Relaxed surfaces of Zn3S5Be2 (Cm)

Miller indices refer to the conventional cell with roughly a = 26.3 Å, b = 3.6 Å, c = 7.3 Å, beta = 98.0°. A slab's termination, or an adsorbate's site, needn't be the most stable one. Unless it was free, the lattice is the bulk crystal's, which may come from another functional.

A (010) slab (24 Be, 60 S and 36 Zn atoms), relaxed in r2SCAN:
120
Lattice="7.3389 0 0 -3.6512 25.9399 0 0 0 23.07" pbc="T T F"
S 5.501 11.627 6.649
S 1.979 1.417 6.797
S 5.342 1.509 6.83
S 5.338 6.611 6.776
S -1.661 17.128 6.751
S -1.666 22.137 6.768
S 1.897 11.393 6.982
S 1.723 16.879 7.001
S 1.994 6.358 7.056
S 1.694 21.958 7.073
Zn 0.022 2.407 7.315
Zn 0.028 7.426 7.337
Zn 0.052 12.608 7.31
Zn 3.671 12.707 7.332
Zn 3.668 17.971 7.324
Be 3.624 2.408 7.442
Zn 3.677 23.002 7.363
Be 3.639 7.467 7.481
Be 0.058 17.947 7.461
Be 0.012 23.013 7.487
Zn 5.46 10.369 8.598
Zn -1.766 15.742 8.605
Zn 1.909 0.077 8.682
Zn 5.411 0.138 8.685
Zn 5.41 5.29 8.674
S 0.125 14.392 8.717
S 3.583 14.508 8.71
Be 1.801 15.69 8.724
Zn -1.733 20.827 8.679
S 0.088 4.132 8.802
Be 1.9 5.234 8.821
S 0.105 9.174 8.781
Be 1.87 10.32 8.77
S 3.578 19.698 8.796
Be 1.782 20.811 8.823
S 3.658 24.773 8.791
S 3.562 3.875 8.895
S 3.567 8.996 8.864
S 0.133 19.431 8.888
S 0.033 24.518 8.888
S 5.48 11.757 10.51
S 1.943 1.418 10.62
S 5.377 1.501 10.624
S 1.962 6.419 10.646
S 5.381 6.655 10.592
S 1.876 11.518 10.587
Zn 0.08 13.006 10.608
Zn 3.601 13.094 10.599
S 1.742 16.84 10.591
S -1.721 17.078 10.551
Zn 3.607 18.256 10.635
S -1.718 22.178 10.597
Zn 0.02 2.737 10.676
Be 3.626 2.695 10.696
Zn 0.067 7.801 10.659
Be 3.612 7.804 10.665
Be 0.076 18.202 10.654
S 1.725 21.996 10.653
Be 0.041 23.331 10.694
Zn 3.624 23.385 10.686
Be 1.902 5.232 12.416
Zn 5.432 5.286 12.435
S 3.551 9.026 12.417
Be 1.866 10.361 12.376
Zn 5.449 10.415 12.384
S 3.552 14.471 12.446
Zn -1.806 15.706 12.394
Be 1.8 15.665 12.374
S 0.136 19.389 12.424
Zn -1.758 20.771 12.411
Be 1.787 20.774 12.405
Zn 1.906 0.036 12.462
Zn 5.426 0.124 12.471
S 3.568 3.87 12.479
S 0.104 4.108 12.519
S 0.108 9.208 12.473
S 0.117 14.388 12.45
S 3.555 19.625 12.478
S 0.05 24.488 12.483
S 3.654 24.727 12.56
S 1.959 6.461 14.182
Be 3.608 7.841 14.247
S 1.859 11.548 14.182
S 1.737 16.845 14.175
Be 0.075 18.204 14.249
S 1.741 21.966 14.206
Be 3.627 2.72 14.346
S 5.404 6.728 14.274
S 5.484 11.803 14.279
S -1.738 17.102 14.268
S -1.721 22.144 14.289
Be 0.045 23.29 14.3
S 1.95 1.422 14.353
S 5.408 1.538 14.36
Zn 0.093 7.857 14.391
Zn 0.084 13.047 14.388
Zn 3.586 13.108 14.385
Zn 3.585 18.26 14.396
Zn 0.059 2.772 14.465
Zn 3.634 23.339 14.472
Be 1.884 4.977 15.609
Be 1.837 10.043 15.583
Be 1.799 15.378 15.628
Be 1.813 20.437 15.589
Zn 5.493 5.001 15.746
Zn 5.503 10.032 15.707
Zn -1.798 20.396 15.733
Zn 1.845 25.677 15.738
Zn -1.804 15.377 15.755
Zn -1.773 25.578 15.76
S 3.52 8.988 15.997
S 0.169 19.328 16.014
S 3.549 3.909 16.069
S 0.072 24.363 16.088
S 3.517 14.479 16.24
S 0.165 4.158 16.319
S 0.16 9.167 16.302
S 0.153 14.387 16.273
S 3.513 19.581 16.294
S 3.675 24.597 16.421

A (912) slab (24 Be, 60 S and 36 Zn atoms), relaxed in r2SCAN with the first 40 atoms held:
120
Lattice="10.3542 0 0 -0.0552 18.3184 0 0 0 23.4631" pbc="T T F"
S 6.416 11.006 10.635
S 1.28 3.719 10.703
Be 5.169 9.222 10.742
Zn -0.01 12.843 10.712
Be 5.238 12.779 10.748
S 6.534 14.514 10.662
Be 0.033 1.944 10.818
Be 0.115 5.497 10.838
Zn 5.172 5.617 10.789
S 1.446 7.217 10.786
S 6.434 7.543 10.845
Zn 0.109 9.125 10.811
S 1.301 14.738 10.807
Zn 5.265 16.448 10.808
Zn -0.037 16.611 10.794
S 6.633 0.032 10.91
S 1.281 0.235 10.868
Zn 5.276 1.916 10.883
S 1.416 11.016 10.895
S 6.609 3.797 10.995
S 9.058 1.891 12.536
S 3.84 9.178 12.468
Zn 7.768 11.015 12.545
S 3.958 12.686 12.494
Zn 2.596 3.789 12.621
S 9.224 5.389 12.619
Zn 7.887 7.297 12.643
Be 2.593 7.394 12.575
Be 2.662 10.951 12.581
S 9.079 12.91 12.64
Zn 2.689 14.62 12.641
Zn 7.741 14.784 12.627
Zn 2.7 0.088 12.716
Be 7.811 0.116 12.651
Be 7.893 3.669 12.671
S 3.857 5.715 12.678
S 9.194 9.188 12.728
S 4.001 16.522 12.743
S 9.003 16.726 12.7
S 4.033 1.969 12.828
S 6.649 0.17 6.892
S 1.328 11.285 7.005
S 1.098 14.647 7.049
S 6.754 14.639 7.021
S 1.187 18.08 6.99
S 1.603 3.658 7.078
S 6.524 3.98 7.085
S 6.326 7.33 7.073
S 6.568 10.736 7.14
S 1.617 7.465 7.152
Zn 5.621 16.538 7.426
Zn 0.429 1.79 7.502
Zn 5.53 2.015 7.502
Zn 0.406 9.317 7.519
Zn 5.645 12.75 7.496
Zn 0.521 5.558 7.579
Be 5.438 5.597 7.619
Be 0.229 12.89 7.566
Be 0.21 16.388 7.571
Be 5.499 9.075 7.651
S 8.952 12.784 8.832
Zn 2.562 14.691 8.835
Zn 7.825 0.033 8.885
Zn 2.551 0.071 8.884
Be 2.602 3.723 8.921
S 3.825 5.516 8.9
Zn 7.739 7.419 8.9
Zn 2.64 11.018 8.904
Be 7.721 10.974 8.88
Be 7.781 14.583 8.851
S 9 16.358 8.887
S 3.912 16.567 8.919
S 3.846 2.013 9.026
Zn 7.82 3.799 8.993
Be 2.674 7.329 8.959
S 3.955 9.066 9.007
S 9.03 9.331 8.98
S 3.994 12.874 9.041
S 9.174 1.903 9.089
S 9.217 5.635 9.127
S 6.486 0.074 14.337
S 1.284 7.348 14.267
S 1.366 10.88 14.301
S 6.627 3.601 14.423
Be 0.045 5.568 14.418
Be 0.111 9.118 14.433
Be 5.325 1.846 14.518
S 1.268 3.856 14.507
Zn 5.109 9.18 14.505
S 6.469 11.051 14.487
Zn 5.125 12.935 14.546
S 6.404 14.868 14.508
Be 5.202 16.612 14.502
Zn 10.309 1.963 14.565
Zn 5.243 5.494 14.612
S 6.597 7.371 14.59
Zn 0.051 12.792 14.585
S 1.373 14.713 14.581
S 1.415 0.133 14.674
Zn -0.02 16.587 14.679
Be 3.106 0.041 15.819
Be 8.161 3.786 15.776
Be 8.267 7.329 15.75
Be 2.968 14.821 15.842
Zn 3.018 3.621 15.948
Zn 2.881 7.333 15.912
Zn 8.215 10.899 15.924
Zn 8.063 0.155 15.991
Zn 2.917 11.11 15.956
Zn 8.092 14.706 16.042
S 9.152 5.548 16.105
S 9.353 8.982 16.211
S 3.955 16.583 16.192
S 4.166 1.71 16.268
S 9.036 2.122 16.496
S 3.959 9.211 16.522
S 3.84 13.102 16.463
S 4.024 5.51 16.582
S 9.196 12.812 16.562
S 9.103 16.62 16.642

A (10-2) slab (24 Be, 60 S and 36 Zn atoms), relaxed in r2SCAN with the first 40 atoms held:
120
Lattice="3.652 0 0 0 51.8799 0 0 0 23.3902" pbc="T T F"
S 0 4.023 10.639
S 0 45.237 10.648
Be 1.826 5.211 10.698
S 0 9.135 10.667
Be 1.826 10.31 10.726
S 0 40.169 10.743
Zn 1.826 41.578 10.711
Zn 1.826 46.64 10.687
S 0 50.395 10.651
Zn 1.826 51.822 10.688
S 0 14.491 10.821
Be 1.826 15.658 10.811
Zn 1.826 36.224 10.818
S 0 19.57 10.916
Be 1.826 20.75 10.856
S 0 24.569 10.898
Zn 1.826 25.988 10.865
S 0 29.773 10.89
Zn 1.826 31.171 10.864
S 0 34.813 10.881
Zn 0 2.667 12.545
S 1.826 6.325 12.483
Zn 0 7.729 12.521
S 1.826 11.484 12.486
Zn 0 12.911 12.523
S 1.826 16.992 12.474
Be 0 18.179 12.533
S 1.826 22.103 12.501
S 1.826 1.258 12.578
Be 0 23.279 12.56
Be 0 28.627 12.646
S 1.826 27.459 12.656
Be 0 33.719 12.69
S 1.826 37.537 12.733
Zn 0 38.956 12.7
S 1.826 42.741 12.724
Zn 0 44.14 12.699
S 1.826 47.782 12.716
Zn 0 49.192 12.652
S 1.826 32.538 12.751
S 0 19.21 6.846
S 0 14.105 6.856
S 0 24.326 6.871
S 0 29.958 6.971
S 0 35.143 6.996
S 0 40.484 7.04
S 0 3.753 7.07
S 0 8.72 7.102
S 0 50.418 7.095
S 0 45.494 7.232
Zn 1.826 20.328 7.435
Zn 1.826 25.482 7.404
Zn 1.826 15.233 7.451
Be 1.826 30.798 7.469
Be 1.826 35.987 7.494
Be 1.826 41.352 7.526
Zn 1.826 4.926 7.578
Zn 1.826 9.906 7.582
Be 1.826 46.403 7.636
Zn 1.826 51.61 7.568
Zn 0 28.607 8.843
S 1.826 32.31 8.827
Zn 0 33.709 8.798
S 1.826 37.509 8.843
Zn 0 38.935 8.75
S 1.826 42.953 8.806
Be 0 44.137 8.824
S 1.826 48.065 8.834
Be 0 49.248 8.821
Be 0 2.718 8.887
Zn 0 13.053 8.921
Zn 0 23.281 8.933
S 1.826 27.195 8.871
S 1.826 1.529 8.953
Be 0 7.784 8.975
Zn 0 18.232 8.955
S 1.826 6.604 9.109
S 1.826 11.616 9.07
S 1.826 16.815 9.071
S 1.826 21.87 9.085
S 0 19.333 14.287
S 0 24.526 14.292
S 0 29.968 14.29
S 0 35.069 14.33
S 0 14.256 14.414
Zn 1.826 20.746 14.434
Be 1.826 31.163 14.429
S 0 8.928 14.502
Zn 1.826 15.677 14.468
Zn 1.826 25.966 14.499
Be 1.826 36.262 14.452
S 0 40.416 14.548
Be 1.826 41.604 14.535
Zn 1.826 0.062 14.608
S 0 3.827 14.566
Zn 1.826 5.23 14.576
Zn 1.826 10.336 14.566
S 0 45.519 14.584
Be 1.826 46.689 14.558
S 0 50.519 14.574
Zn 0 33.323 15.788
Zn 0 38.527 15.817
Be 0 43.842 15.76
Be 0 48.886 15.791
Be 0 2.311 15.925
Be 0 7.455 15.9
Zn 0 22.934 15.902
Zn 0 28.311 15.86
Zn 0 12.646 15.989
Zn 0 17.816 15.96
S 1.826 42.932 16.155
S 1.826 47.987 16.195
S 1.826 32.133 16.279
S 1.826 37.314 16.255
S 1.826 1.47 16.434
S 1.826 6.624 16.41
S 1.826 21.806 16.495
S 1.826 27.171 16.473
S 1.826 11.51 16.553
S 1.826 16.706 16.555

A (110) slab (12 Be, 30 S and 18 Zn atoms), relaxed in r2SCAN with the first 20 atoms held:
60
Lattice="7.3389 0 0 -1.8256 13.0979 0 0 0 24.226" pbc="T T F"
S 1.957 0.845 10.586
S 5.38 0.957 10.602
Zn 0.043 2.147 10.77
Be 3.62 2.121 10.766
S 1.979 5.795 11.283
S 5.381 6.065 11.321
Zn 0.093 7.15 11.474
Be 3.597 7.171 11.477
S 1.888 10.824 11.991
S 5.479 11.083 12.028
Zn 0.098 12.283 12.197
Zn 3.59 12.388 12.211
S 3.562 3.03 12.738
S 0.107 3.289 12.775
Be 1.918 4.372 12.927
Zn 5.418 4.421 12.934
S 3.539 8.092 13.451
S 0.12 8.28 13.477
Be 1.877 9.414 13.637
Zn 5.446 9.434 13.64
S 1.997 1.354 6.835
S 5.348 1.443 6.877
Zn 0.031 2.213 7.444
S 5.344 6.569 7.53
Be 3.638 2.225 7.583
S 1.995 6.293 7.748
Zn 0.032 7.319 8.174
S 5.494 11.536 8.159
Be 3.642 7.322 8.332
S 1.884 11.312 8.432
Zn 0.084 12.708 8.401
Zn 3.617 12.787 8.419
S 0.096 3.802 9.139
S 3.569 3.55 9.2
Zn 5.428 4.959 9.176
Be 1.899 4.876 9.273
Zn 5.458 10.064 9.821
S 3.57 8.629 9.935
S 0.1 8.82 9.884
Be 1.868 9.968 9.929
S 1.947 0.394 14.249
S 5.404 0.505 14.283
Be 3.624 1.691 14.411
Zn 0.057 1.754 14.499
S 1.96 5.325 14.849
S 5.404 5.581 14.983
Be 3.604 6.662 15.067
Zn 0.095 6.674 15.157
Zn 0.043 11.641 15.419
Zn 3.635 11.721 15.413
S 1.863 10.327 15.642
S 5.488 10.563 15.878
Be 1.883 3.659 16.046
Zn 5.495 3.666 16.181
S 3.549 2.543 16.34
S 0.164 2.736 16.611
Be 1.839 8.592 16.776
Zn 5.505 8.506 16.897
S 3.51 7.512 17.022
S 0.172 7.631 17.322
